Relaxed crystal structures

Hg2PoTe (Pbam), relaxed in r2SCAN+rVV10:
{"group": "Pbam", "cell": {"a": 16.422, "b": 7.399, "c": 4.54}, "sites": [["Hg", "4g", 0.1261, 0.9294, 0], ["Te", "4g", 0.0471, 0.2603, 0], ["Hg", "4h", 0.1128, 0.4291, 0.5], ["Po", "4h", 0.2019, 0.7576, 0.5]]}

HgCdPoTe (Pbam), no spin, relaxed in r2SCAN+rVV10:
{"group": "Pbam", "cell": {"a": 16.193, "b": 7.557, "c": 4.588}, "sites": [["Hg", "4g", 0.1204, 0.9356, 0], ["Te", "4g", 0.0536, 0.2711, 0], ["Cd", "4h", 0.142, 0.3723, 0.5], ["Po", "4h", 0.1858, 0.7516, 0.5]]}

KTlHg2Te4 (I-42m), relaxed in r2SCAN+rVV10:
{"group": "I-42m", "cell": {"a": 7.811, "c": 9.281}, "sites": [["Tl", "2a", 0, 0, 0], ["K", "2b", 0, 0, 0.5], ["Hg", "4d", 0, 0.5, 0.25], ["Te", "8i", 0.2179, 0.2179, 0.16]]}

CaHgPoTe (Pmmm), relaxed in r2SCAN+rVV10:
{"group": "Pmmm", "cell": {"a": 6.279, "b": 6.271, "c": 6.362}, "sites": [["Hg", "1a", 0, 0, 0], ["Hg", "1f", 0.5, 0.5, 0], ["Ca", "1d", 0.5, 0, 0.5], ["Ca", "1g", 0, 0.5, 0.5], ["Po", "1b", 0.5, 0, 0], ["Po", "1c", 0, 0, 0.5], ["Te", "1e", 0, 0.5, 0], ["Te", "1h", 0.5, 0.5, 0.5]]}

CaHgPoTe (R3m), no spin, relaxed in r2SCAN+rVV10:
{"group": "R3m", "cell": {"a": 4.483, "c": 21.811}, "sites": [["Ca", "3a", 0, 0, 0], ["Hg", "3a", 0, 0, 0.5047], ["Te", "3a", 0, 0, 0.2511], ["Po", "3a", 0, 0, 0.7599]]}

HgTe (P-3m1), relaxed in r2SCAN+rVV10:
{"group": "P-3m1", "cell": {"a": 4.625, "c": 7.311}, "sites": [["Hg", "2d", "1/3", "2/3", 0.8415], ["Te", "2d", "1/3", "2/3", 0.2778]]}

Hg2PoTe (Cmmm), relaxed in r2SCAN+rVV10:
{"group": "Cmmm", "cell": {"a": 11.358, "b": 11.521, "c": 4.698}, "sites": [["Te", "4g", 0.1809, 0, 0], ["Hg", "4h", 0.3153, 0, 0.5], ["Hg", "4i", 0, 0.1757, 0], ["Po", "4j", 0, 0.3191, 0.5]]}

HgIn2Te2 (P-3m1), relaxed in r2SCAN+rVV10:
{"group": "P-3m1", "cell": {"a": 4.282, "c": 11.576}, "sites": [["Hg", "1a", 0, 0, 0], ["In", "2c", 0, 0, 0.2366], ["Te", "2d", "1/3", "2/3", 0.3579]]}

HgInSbTe (Cmmm), relaxed in r2SCAN+rVV10:
{"group": "Cmmm", "cell": {"a": 11.018, "b": 11.355, "c": 4.704}, "sites": [["Te", "4g", 0.1817, 0, 0], ["In", "4h", 0.3315, 0, 0.5], ["Hg", "4i", 0, 0.1929, 0], ["Sb", "4j", 0, 0.3116, 0.5]]}

HgInBiTe (Cmmm), relaxed in r2SCAN+rVV10:
{"group": "Cmmm", "cell": {"a": 11.1, "b": 11.693, "c": 4.767}, "sites": [["Te", "4g", 0.1819, 0, 0], ["In", "4h", 0.3299, 0, 0.5], ["Hg", "4i", 0, 0.1846, 0], ["Bi", "4j", 0, 0.3106, 0.5]]}
